Relaxed structures from a DFT study of SiH2Cl2 adsorbed on fluorinated rutile SnO2(110), with 4.7 terminal F and 4.7 bridging F per nm²

They can include metastable forms and reference structures, such as a clean host or a free molecule. Learned potentials proposed many of the starting structures, and made any amorphous part.

A slab (Cl2F24H2O84SiSn48), relaxed in r2SCAN+rVV10 with the first 78 atoms held:
161
Lattice="11.7086 0 0 4.0184 10.9974 0 0 0 35" pbc="T T F"
F 2.622 1.834 5.001
F 5.241 3.667 5.001
F 7.865 5.499 5.001
F 10.487 7.33 5.001
F 13.108 9.16 5.001
F 4.019 10.996 5
F 7.162 0.92 5.77
F 9.783 2.751 5.77
F 12.404 4.586 5.769
F 3.317 6.419 5.77
F 5.939 8.251 5.77
F 8.559 10.085 5.769
Sn 11.705 0.003 6.897
Sn 2.618 1.837 6.897
Sn 5.239 3.67 6.898
Sn 7.86 5.502 6.898
Sn 10.481 7.336 6.897
Sn 13.102 9.168 6.897
O 9.626 0.186 7.003
O 4.697 1.655 7.011
O 12.247 2.019 7.004
O 7.318 3.487 7.01
O 3.159 3.853 7.006
O 9.939 5.321 7.011
O 5.781 5.686 7.006
O 12.559 7.154 7.012
O 8.402 7.519 7.005
O 3.473 8.987 7.01
O 11.023 9.352 7.005
O 6.094 10.82 7.011
Sn 5.851 0.004 7.1
Sn 8.472 1.837 7.101
Sn 11.093 3.67 7.098
Sn 13.714 5.503 7.1
Sn 4.627 7.336 7.1
Sn 7.248 9.169 7.099
O 7.161 0.921 8.353
O 9.782 2.755 8.352
O 12.402 4.587 8.352
O 3.316 6.42 8.352
O 5.937 8.254 8.352
O 8.558 10.087 8.352
O 11.704 0.006 8.982
O 2.617 1.838 8.983
O 5.239 3.671 8.984
O 7.86 5.503 8.984
O 10.481 7.336 8.983
O 13.102 9.17 8.983
Sn 1.308 0.92 10.277
Sn 3.929 2.753 10.277
Sn 6.55 4.586 10.278
Sn 9.171 6.419 10.278
Sn 11.792 8.252 10.277
Sn 14.413 10.085 10.277
O 9.217 0.771 10.363
Sn 7.162 0.921 10.416
O 5.106 1.071 10.364
O 11.839 2.604 10.364
Sn 9.783 2.753 10.415
O 7.727 2.903 10.363
O 2.751 4.437 10.364
Sn 12.404 4.586 10.414
O 10.348 4.736 10.364
O 5.373 6.27 10.362
Sn 3.317 6.42 10.415
O 12.969 6.569 10.362
O 7.994 8.103 10.363
Sn 5.938 8.252 10.415
O 3.882 8.402 10.363
O 10.614 9.936 10.362
Sn 8.559 10.085 10.415
O 6.503 10.235 10.362
O 11.706 0.004 11.594
O 2.618 1.837 11.595
O 5.239 3.671 11.595
O 7.86 5.504 11.595
O 10.482 7.336 11.595
O 13.102 9.169 11.594
O 7.16 0.923 12.453
O 9.782 2.756 12.453
O 12.403 4.588 12.453
O 3.316 6.421 12.453
O 5.937 8.254 12.453
O 8.556 10.087 12.453
Sn 11.705 0.005 13.63
Sn 2.617 1.838 13.632
Sn 5.238 3.671 13.632
Sn 7.86 5.504 13.632
Sn 10.482 7.338 13.635
Sn 13.1 9.169 13.634
O 9.649 0.154 13.683
O 4.673 1.689 13.686
O 12.27 1.988 13.681
O 7.295 3.522 13.686
O 3.183 3.82 13.683
O 9.916 5.355 13.69
O 5.804 5.653 13.683
O 12.537 7.187 13.684
O 8.426 7.486 13.684
O 3.449 9.021 13.689
O 11.045 9.32 13.679
O 6.071 10.853 13.687
Sn 5.85 0.005 13.769
Sn 8.472 1.838 13.77
Sn 11.093 3.671 13.771
Sn 13.714 5.503 13.771
Sn 4.626 7.337 13.772
Sn 7.248 9.169 13.772
O 7.163 0.918 15.062
O 9.784 2.75 15.065
O 12.404 4.585 15.066
O 3.316 6.418 15.065
O 5.941 8.249 15.064
O 8.563 10.083 15.067
O 11.701 0.015 15.691
O 2.614 1.843 15.695
O 5.237 3.673 15.694
O 7.857 5.507 15.694
O 10.482 7.346 15.7
O 13.09 9.173 15.696
Sn 1.306 0.923 16.948
Sn 3.926 2.758 16.947
Sn 6.547 4.59 16.946
Sn 9.169 6.421 16.944
Sn 14.415 10.087 16.936
O 5.082 1.107 17.033
O 11.859 2.572 17.049
O 7.703 2.94 17.032
O 2.773 4.407 17.046
O 10.322 4.767 17.039
O 5.394 6.239 17.044
O 12.943 6.602 17.042
O 8.017 8.073 17.048
Sn 11.789 8.255 16.969
O 3.862 8.437 17.027
O 6.476 10.269 17.031
O 9.233 0.738 17.053
Sn 7.157 0.927 17.144
O 10.638 9.91 17.067
Sn 9.781 2.754 17.151
Sn 12.402 4.589 17.153
Sn 3.314 6.424 17.151
Sn 5.937 8.254 17.15
Sn 8.555 10.089 17.153
F 11.704 0.003 18.273
F 2.619 1.838 18.277
F 5.24 3.669 18.277
F 7.86 5.502 18.275
F 10.472 7.321 18.28
F 13.138 9.152 18.266
F 7.13 0.989 19.049
F 12.396 4.584 19.05
F 3.315 6.431 19.048
F 5.931 8.261 19.047
F 8.524 10.12 19.049
F 9.763 2.748 19.052
H 9.437 0.028 20.149
Cl 11.285 9.218 20.754
Si 12.553 10.747 21.28
H 7.74 0.907 21.709
Cl 13.71 10.126 22.841

A slab (Cl2F24H2O84SiSn48), relaxed in r2SCAN+rVV10 with the first 78 atoms held:
161
Lattice="11.7086 0 0 4.0184 10.9974 0 0 0 35" pbc="T T F"
F 2.622 1.834 5.001
F 5.241 3.667 5.001
F 7.865 5.499 5.001
F 10.487 7.33 5.001
F 13.108 9.16 5.001
F 4.019 10.996 5
F 7.162 0.92 5.77
F 9.783 2.751 5.77
F 12.404 4.586 5.769
F 3.317 6.419 5.77
F 5.939 8.251 5.77
F 8.559 10.085 5.769
Sn 11.705 0.003 6.897
Sn 2.618 1.837 6.897
Sn 5.239 3.67 6.898
Sn 7.86 5.502 6.898
Sn 10.481 7.336 6.897
Sn 13.102 9.168 6.897
O 9.626 0.186 7.003
O 4.697 1.655 7.011
O 12.247 2.019 7.004
O 7.318 3.487 7.01
O 3.159 3.853 7.006
O 9.939 5.321 7.011
O 5.781 5.686 7.006
O 12.559 7.154 7.012
O 8.402 7.519 7.005
O 3.473 8.987 7.01
O 11.023 9.352 7.005
O 6.094 10.82 7.011
Sn 5.851 0.004 7.1
Sn 8.472 1.837 7.101
Sn 11.093 3.67 7.098
Sn 13.714 5.503 7.1
Sn 4.627 7.336 7.1
Sn 7.248 9.169 7.099
O 7.161 0.921 8.353
O 9.782 2.755 8.352
O 12.402 4.587 8.352
O 3.316 6.42 8.352
O 5.937 8.254 8.352
O 8.558 10.087 8.352
O 11.704 0.006 8.982
O 2.617 1.838 8.983
O 5.239 3.671 8.984
O 7.86 5.503 8.984
O 10.481 7.336 8.983
O 13.102 9.17 8.983
Sn 1.308 0.92 10.277
Sn 3.929 2.753 10.277
Sn 6.55 4.586 10.278
Sn 9.171 6.419 10.278
Sn 11.792 8.252 10.277
Sn 14.413 10.085 10.277
O 9.217 0.771 10.363
Sn 7.162 0.921 10.416
O 5.106 1.071 10.364
O 11.839 2.604 10.364
Sn 9.783 2.753 10.415
O 7.727 2.903 10.363
O 2.751 4.437 10.364
Sn 12.404 4.586 10.414
O 10.348 4.736 10.364
O 5.373 6.27 10.362
Sn 3.317 6.42 10.415
O 12.969 6.569 10.362
O 7.994 8.103 10.363
Sn 5.938 8.252 10.415
O 3.882 8.402 10.363
O 10.614 9.936 10.362
Sn 8.559 10.085 10.415
O 6.503 10.235 10.362
O 11.706 0.004 11.594
O 2.618 1.837 11.595
O 5.239 3.671 11.595
O 7.86 5.504 11.595
O 10.482 7.336 11.595
O 13.102 9.169 11.594
O 7.162 0.922 12.454
O 9.782 2.754 12.454
O 12.404 4.588 12.453
O 3.316 6.421 12.453
O 5.936 8.254 12.453
O 8.558 10.087 12.453
Sn 11.706 0.005 13.632
Sn 2.618 1.838 13.632
Sn 5.239 3.671 13.632
Sn 7.861 5.504 13.635
Sn 10.48 7.336 13.634
Sn 13.103 9.17 13.63
O 9.65 0.154 13.681
O 4.674 1.688 13.686
O 12.271 1.987 13.683
O 7.296 3.522 13.689
O 3.183 3.82 13.683
O 9.916 5.353 13.683
O 5.806 5.653 13.684
O 12.537 7.187 13.689
O 8.425 7.486 13.68
O 3.45 9.02 13.686
O 11.047 9.318 13.684
O 6.071 10.853 13.685
Sn 5.852 0.005 13.77
Sn 8.473 1.838 13.773
Sn 11.094 3.67 13.771
Sn 13.714 5.503 13.771
Sn 4.628 7.336 13.772
Sn 7.248 9.169 13.769
O 7.164 0.917 15.066
O 9.784 2.753 15.067
O 12.404 4.585 15.065
O 3.32 6.416 15.064
O 5.942 8.25 15.066
O 8.561 10.082 15.062
O 11.703 0.01 15.694
O 2.617 1.84 15.695
O 5.236 3.674 15.694
O 7.862 5.511 15.7
O 10.471 7.337 15.696
O 13.101 9.177 15.691
Sn 1.307 0.924 16.947
Sn 3.928 2.756 16.948
Sn 6.549 4.587 16.944
Sn 11.794 8.253 16.935
Sn 14.414 10.087 16.947
O 9.24 0.739 17.046
O 5.085 1.107 17.031
O 11.862 2.574 17.047
O 7.702 2.934 17.041
O 2.774 4.405 17.046
O 10.323 4.769 17.044
O 5.396 6.24 17.047
Sn 9.169 6.422 16.968
O 12.95 6.603 17.028
O 3.857 8.436 17.031
O 10.634 9.902 17.048
O 6.479 10.27 17.031
O 8.017 8.075 17.06
Sn 8.556 10.091 17.143
Sn 7.161 0.92 17.152
Sn 9.782 2.755 17.153
Sn 12.403 4.591 17.151
Sn 3.317 6.421 17.15
Sn 5.936 8.255 17.153
F 11.707 0.005 18.277
F 2.619 1.836 18.277
F 5.24 3.67 18.276
F 7.853 5.49 18.28
F 10.515 7.324 18.269
F 13.103 9.167 18.273
F 12.401 4.603 19.049
F 3.307 6.431 19.048
F 5.906 8.28 19.049
F 8.533 10.145 19.043
F 7.154 0.909 19.052
F 9.779 2.75 19.05
H 10.829 9.225 20.248
Cl 8.658 7.395 20.773
Si 10.016 8.8 21.402
Cl 9.066 10.412 22.194
H 10.836 8.176 22.452

A slab (Cl2F24H2O84SiSn48), relaxed in r2SCAN+rVV10 with the first 78 atoms held:
161
Lattice="11.7086 0 0 4.0184 10.9974 0 0 0 35" pbc="T T F"
F 2.622 1.834 5.001
F 5.241 3.667 5.001
F 7.865 5.499 5.001
F 10.487 7.33 5.001
F 13.108 9.16 5.001
F 4.019 10.996 5
F 7.162 0.92 5.77
F 9.783 2.751 5.77
F 12.404 4.586 5.769
F 3.317 6.419 5.77
F 5.939 8.251 5.77
F 8.559 10.085 5.769
Sn 11.705 0.003 6.897
Sn 2.618 1.837 6.897
Sn 5.239 3.67 6.898
Sn 7.86 5.502 6.898
Sn 10.481 7.336 6.897
Sn 13.102 9.168 6.897
O 9.626 0.186 7.003
O 4.697 1.655 7.011
O 12.247 2.019 7.004
O 7.318 3.487 7.01
O 3.159 3.853 7.006
O 9.939 5.321 7.011
O 5.781 5.686 7.006
O 12.559 7.154 7.012
O 8.402 7.519 7.005
O 3.473 8.987 7.01
O 11.023 9.352 7.005
O 6.094 10.82 7.011
Sn 5.851 0.004 7.1
Sn 8.472 1.837 7.101
Sn 11.093 3.67 7.098
Sn 13.714 5.503 7.1
Sn 4.627 7.336 7.1
Sn 7.248 9.169 7.099
O 7.161 0.921 8.353
O 9.782 2.755 8.352
O 12.402 4.587 8.352
O 3.316 6.42 8.352
O 5.937 8.254 8.352
O 8.558 10.087 8.352
O 11.704 0.006 8.982
O 2.617 1.838 8.983
O 5.239 3.671 8.984
O 7.86 5.503 8.984
O 10.481 7.336 8.983
O 13.102 9.17 8.983
Sn 1.308 0.92 10.277
Sn 3.929 2.753 10.277
Sn 6.55 4.586 10.278
Sn 9.171 6.419 10.278
Sn 11.792 8.252 10.277
Sn 14.413 10.085 10.277
O 9.217 0.771 10.363
Sn 7.162 0.921 10.416
O 5.106 1.071 10.364
O 11.839 2.604 10.364
Sn 9.783 2.753 10.415
O 7.727 2.903 10.363
O 2.751 4.437 10.364
Sn 12.404 4.586 10.414
O 10.348 4.736 10.364
O 5.373 6.27 10.362
Sn 3.317 6.42 10.415
O 12.969 6.569 10.362
O 7.994 8.103 10.363
Sn 5.938 8.252 10.415
O 3.882 8.402 10.363
O 10.614 9.936 10.362
Sn 8.559 10.085 10.415
O 6.503 10.235 10.362
O 11.706 0.004 11.594
O 2.618 1.837 11.595
O 5.239 3.671 11.595
O 7.86 5.504 11.595
O 10.482 7.336 11.595
O 13.102 9.169 11.594
O 7.163 0.919 12.453
O 9.785 2.753 12.453
O 12.405 4.586 12.453
O 3.317 6.419 12.454
O 5.938 8.252 12.454
O 8.559 10.084 12.453
Sn 11.706 0.004 13.632
Sn 2.618 1.837 13.631
Sn 5.241 3.671 13.635
Sn 7.859 5.502 13.635
Sn 10.482 7.335 13.631
Sn 13.103 9.169 13.632
O 9.65 0.153 13.685
O 4.674 1.688 13.684
O 12.271 1.986 13.686
O 7.296 3.52 13.679
O 3.184 3.819 13.689
O 9.915 5.354 13.685
O 5.804 5.653 13.683
O 12.538 7.187 13.683
O 8.426 7.485 13.689
O 3.45 9.02 13.684
O 11.047 9.318 13.686
O 6.071 10.852 13.683
Sn 5.85 0.004 13.769
Sn 8.473 1.838 13.769
Sn 11.094 3.67 13.771
Sn 13.715 5.503 13.771
Sn 4.627 7.336 13.771
Sn 7.248 9.168 13.772
O 7.161 0.924 15.062
O 9.78 2.755 15.066
O 12.401 4.59 15.065
O 3.317 6.421 15.065
O 5.937 8.253 15.066
O 8.558 10.088 15.065
O 11.707 0.002 15.695
O 2.62 1.831 15.692
O 5.25 3.669 15.698
O 7.858 5.494 15.699
O 10.485 7.334 15.693
O 13.104 9.167 15.694
Sn 1.308 0.92 16.948
Sn 3.927 2.754 16.938
Sn 9.171 6.42 16.941
Sn 11.793 8.252 16.948
Sn 14.415 10.083 16.945
O 9.239 0.735 17.036
O 5.087 1.103 17.046
O 11.865 2.571 17.033
O 2.771 4.404 17.031
Sn 6.551 4.584 16.971
O 10.323 4.766 17.05
O 5.396 6.235 17.046
O 12.946 6.602 17.044
O 8.019 8.074 17.036
O 3.86 8.433 17.044
O 10.639 9.903 17.04
O 6.481 10.268 17.046
Sn 7.162 0.919 17.143
O 7.706 2.932 17.062
Sn 9.787 2.751 17.152
Sn 12.404 4.587 17.151
Sn 3.317 6.417 17.152
Sn 5.939 8.25 17.152
Sn 8.559 10.086 17.151
F 11.703 0.005 18.277
F 2.619 1.838 18.273
F 5.213 3.67 18.273
F 7.865 5.528 18.276
F 10.48 7.338 18.274
F 13.102 9.171 18.278
F 7.174 0.893 19.049
F 9.817 2.705 19.05
F 12.407 4.579 19.048
F 3.313 6.417 19.049
F 5.944 8.255 19.049
F 8.571 10.091 19.05
Cl 7.142 3.831 20.764
H 8.675 1.428 21.251
H 6.226 1.213 21.553
Si 7.43 2.037 21.734
Cl 7.64 2.436 23.726

A slab (Cl2F24H2O84SiSn48), relaxed in r2SCAN+rVV10 with the first 78 atoms held:
161
Lattice="11.7086 0 0 4.0184 10.9974 0 0 0 35" pbc="T T F"
F 2.622 1.834 5.001
F 5.241 3.667 5.001
F 7.865 5.499 5.001
F 10.487 7.33 5.001
F 13.108 9.16 5.001
F 4.019 10.996 5
F 7.162 0.92 5.77
F 9.783 2.751 5.77
F 12.404 4.586 5.769
F 3.317 6.419 5.77
F 5.939 8.251 5.77
F 8.559 10.085 5.769
Sn 11.705 0.003 6.897
Sn 2.618 1.837 6.897
Sn 5.239 3.67 6.898
Sn 7.86 5.502 6.898
Sn 10.481 7.336 6.897
Sn 13.102 9.168 6.897
O 9.626 0.186 7.003
O 4.697 1.655 7.011
O 12.247 2.019 7.004
O 7.318 3.487 7.01
O 3.159 3.853 7.006
O 9.939 5.321 7.011
O 5.781 5.686 7.006
O 12.559 7.154 7.012
O 8.402 7.519 7.005
O 3.473 8.987 7.01
O 11.023 9.352 7.005
O 6.094 10.82 7.011
Sn 5.851 0.004 7.1
Sn 8.472 1.837 7.101
Sn 11.093 3.67 7.098
Sn 13.714 5.503 7.1
Sn 4.627 7.336 7.1
Sn 7.248 9.169 7.099
O 7.161 0.921 8.353
O 9.782 2.755 8.352
O 12.402 4.587 8.352
O 3.316 6.42 8.352
O 5.937 8.254 8.352
O 8.558 10.087 8.352
O 11.704 0.006 8.982
O 2.617 1.838 8.983
O 5.239 3.671 8.984
O 7.86 5.503 8.984
O 10.481 7.336 8.983
O 13.102 9.17 8.983
Sn 1.308 0.92 10.277
Sn 3.929 2.753 10.277
Sn 6.55 4.586 10.278
Sn 9.171 6.419 10.278
Sn 11.792 8.252 10.277
Sn 14.413 10.085 10.277
O 9.217 0.771 10.363
Sn 7.162 0.921 10.416
O 5.106 1.071 10.364
O 11.839 2.604 10.364
Sn 9.783 2.753 10.415
O 7.727 2.903 10.363
O 2.751 4.437 10.364
Sn 12.404 4.586 10.414
O 10.348 4.736 10.364
O 5.373 6.27 10.362
Sn 3.317 6.42 10.415
O 12.969 6.569 10.362
O 7.994 8.103 10.363
Sn 5.938 8.252 10.415
O 3.882 8.402 10.363
O 10.614 9.936 10.362
Sn 8.559 10.085 10.415
O 6.503 10.235 10.362
O 11.706 0.004 11.594
O 2.618 1.837 11.595
O 5.239 3.671 11.595
O 7.86 5.504 11.595
O 10.482 7.336 11.595
O 13.102 9.169 11.594
O 7.163 0.919 12.453
O 9.785 2.753 12.453
O 12.405 4.586 12.453
O 3.317 6.419 12.453
O 5.938 8.252 12.454
O 8.559 10.084 12.453
Sn 11.706 0.004 13.632
Sn 2.619 1.837 13.631
Sn 5.241 3.671 13.635
Sn 7.859 5.502 13.635
Sn 10.482 7.335 13.631
Sn 13.103 9.168 13.632
O 9.65 0.153 13.685
O 4.675 1.688 13.684
O 12.271 1.986 13.686
O 7.296 3.52 13.679
O 3.184 3.819 13.69
O 9.916 5.353 13.685
O 5.804 5.653 13.683
O 12.538 7.187 13.683
O 8.426 7.485 13.689
O 3.45 9.02 13.683
O 11.047 9.318 13.686
O 6.071 10.852 13.683
Sn 5.851 0.004 13.769
Sn 8.473 1.838 13.769
Sn 11.094 3.67 13.771
Sn 13.715 5.503 13.771
Sn 4.627 7.336 13.771
Sn 7.248 9.168 13.772
O 7.161 0.924 15.062
O 9.78 2.755 15.066
O 12.401 4.59 15.064
O 3.317 6.421 15.065
O 5.937 8.253 15.066
O 8.559 10.088 15.065
O 11.707 0.002 15.695
O 2.621 1.83 15.692
O 5.251 3.668 15.698
O 7.858 5.493 15.699
O 10.485 7.334 15.693
O 13.104 9.166 15.694
Sn 1.308 0.919 16.948
Sn 3.928 2.754 16.939
Sn 9.172 6.42 16.941
Sn 11.794 8.251 16.948
Sn 14.415 10.083 16.945
O 9.239 0.735 17.036
O 5.087 1.103 17.046
O 11.865 2.571 17.032
O 2.772 4.404 17.031
Sn 6.551 4.583 16.971
O 10.324 4.766 17.05
O 5.397 6.235 17.046
O 12.946 6.602 17.044
O 8.019 8.074 17.035
O 3.86 8.433 17.044
O 10.64 9.903 17.04
O 6.481 10.267 17.046
Sn 7.163 0.919 17.144
O 7.707 2.932 17.063
Sn 9.787 2.751 17.151
Sn 12.404 4.586 17.151
Sn 3.318 6.417 17.152
Sn 5.94 8.25 17.152
Sn 8.559 10.086 17.151
F 11.703 0.005 18.277
F 2.619 1.838 18.273
F 5.214 3.669 18.274
F 7.865 5.528 18.275
F 10.481 7.338 18.274
F 13.103 9.171 18.278
F 7.175 0.893 19.049
F 9.821 2.704 19.049
F 12.408 4.578 19.048
F 3.313 6.417 19.049
F 5.944 8.254 19.049
F 8.572 10.09 19.05
Cl 7.152 3.832 20.759
H 8.711 1.441 21.23
H 6.269 1.212 21.579
Si 7.471 2.045 21.733
Cl 7.716 2.457 23.718

A slab (Cl2F24H2O84SiSn48), relaxed in r2SCAN+rVV10 with the first 78 atoms held:
161
Lattice="11.7086 0 0 4.0184 10.9974 0 0 0 35" pbc="T T F"
F 2.622 1.834 5.001
F 5.241 3.667 5.001
F 7.865 5.499 5.001
F 10.487 7.33 5.001
F 13.108 9.16 5.001
F 4.019 10.996 5
F 7.162 0.92 5.77
F 9.783 2.751 5.77
F 12.404 4.586 5.769
F 3.317 6.419 5.77
F 5.939 8.251 5.77
F 8.559 10.085 5.769
Sn 11.705 0.003 6.897
Sn 2.618 1.837 6.897
Sn 5.239 3.67 6.898
Sn 7.86 5.502 6.898
Sn 10.481 7.336 6.897
Sn 13.102 9.168 6.897
O 9.626 0.186 7.003
O 4.697 1.655 7.011
O 12.247 2.019 7.004
O 7.318 3.487 7.01
O 3.159 3.853 7.006
O 9.939 5.321 7.011
O 5.781 5.686 7.006
O 12.559 7.154 7.012
O 8.402 7.519 7.005
O 3.473 8.987 7.01
O 11.023 9.352 7.005
O 6.094 10.82 7.011
Sn 5.851 0.004 7.1
Sn 8.472 1.837 7.101
Sn 11.093 3.67 7.098
Sn 13.714 5.503 7.1
Sn 4.627 7.336 7.1
Sn 7.248 9.169 7.099
O 7.161 0.921 8.353
O 9.782 2.755 8.352
O 12.402 4.587 8.352
O 3.316 6.42 8.352
O 5.937 8.254 8.352
O 8.558 10.087 8.352
O 11.704 0.006 8.982
O 2.617 1.838 8.983
O 5.239 3.671 8.984
O 7.86 5.503 8.984
O 10.481 7.336 8.983
O 13.102 9.17 8.983
Sn 1.308 0.92 10.277
Sn 3.929 2.753 10.277
Sn 6.55 4.586 10.278
Sn 9.171 6.419 10.278
Sn 11.792 8.252 10.277
Sn 14.413 10.085 10.277
O 9.217 0.771 10.363
Sn 7.162 0.921 10.416
O 5.106 1.071 10.364
O 11.839 2.604 10.364
Sn 9.783 2.753 10.415
O 7.727 2.903 10.363
O 2.751 4.437 10.364
Sn 12.404 4.586 10.414
O 10.348 4.736 10.364
O 5.373 6.27 10.362
Sn 3.317 6.42 10.415
O 12.969 6.569 10.362
O 7.994 8.103 10.363
Sn 5.938 8.252 10.415
O 3.882 8.402 10.363
O 10.614 9.936 10.362
Sn 8.559 10.085 10.415
O 6.503 10.235 10.362
O 11.706 0.004 11.594
O 2.618 1.837 11.595
O 5.239 3.671 11.595
O 7.86 5.504 11.595
O 10.482 7.336 11.595
O 13.102 9.169 11.594
O 7.143 0.908 12.444
O 9.801 2.767 12.443
O 12.422 4.601 12.467
O 3.316 6.421 12.474
O 5.937 8.253 12.474
O 8.54 10.073 12.467
Sn 11.705 0.005 13.633
Sn 2.618 1.838 13.637
Sn 5.239 3.671 13.634
Sn 7.86 5.504 13.634
Sn 10.481 7.336 13.638
Sn 13.102 9.169 13.634
O 9.645 0.16 13.7
O 4.676 1.685 13.723
Sn 8.472 1.838 13.68
O 12.269 1.991 13.721
O 7.299 3.515 13.702
Sn 11.115 3.685 13.747
O 3.185 3.819 13.742
O 9.919 5.351 13.724
O 5.807 5.649 13.742
O 12.537 7.19 13.744
O 8.426 7.483 13.742
O 3.446 9.025 13.744
O 11.043 9.321 13.72
O 6.068 10.854 13.744
Sn 9.849 10.987 13.747
Sn 2.012 5.508 13.802
Sn 4.627 7.337 13.787
Sn 7.242 9.165 13.802
O 7.181 0.931 15.031
O 9.766 2.74 15.03
O 12.388 4.575 15.121
O 3.319 6.421 15.112
O 5.936 8.25 15.112
O 8.576 10.097 15.121
O 11.662 0.055 15.737
O 2.619 1.84 15.739
O 5.278 3.625 15.739
O 7.888 5.451 15.738
O 10.479 7.34 15.74
O 13.068 9.227 15.74
Sn 1.311 0.914 16.982
Sn 7.156 0.918 17.025
Sn 3.924 2.764 16.988
Sn 9.787 2.76 17.023
Sn 6.538 4.603 16.988
Sn 9.162 6.427 16.984
Sn 11.797 8.247 16.989
Sn 14.423 10.072 16.985
O 2.769 4.408 17.12
O 5.392 6.243 17.105
O 12.945 6.598 17.115
O 8.015 8.077 17.12
O 3.861 8.432 17.097
O 6.484 10.268 17.112
O 5.125 1.118 17.198
O 11.817 2.559 17.196
Sn 12.409 4.592 17.208
O 10.297 4.735 17.192
Sn 3.317 6.423 17.192
Sn 5.934 8.253 17.192
O 10.663 9.94 17.203
Sn 8.551 10.083 17.206
O 9.224 0.765 17.278
O 7.721 2.912 17.258
F 11.706 -0.001 18.346
F 2.616 1.837 18.336
F 7.855 5.499 18.348
F 10.479 7.331 18.335
F 13.112 9.169 18.348
F 5.245 3.674 18.35
F 12.343 4.547 19.122
F 3.306 6.428 19.102
F 5.935 8.267 19.102
F 8.604 10.13 19.123
F 7.46 1.112 19.528
F 9.516 2.588 19.509
Si 8.635 1.656 20.468
H 10.527 9.403 20.451
H 11.178 9.168 20.725
Cl 9.75 0.14 21.088
Cl 7.835 2.787 21.887
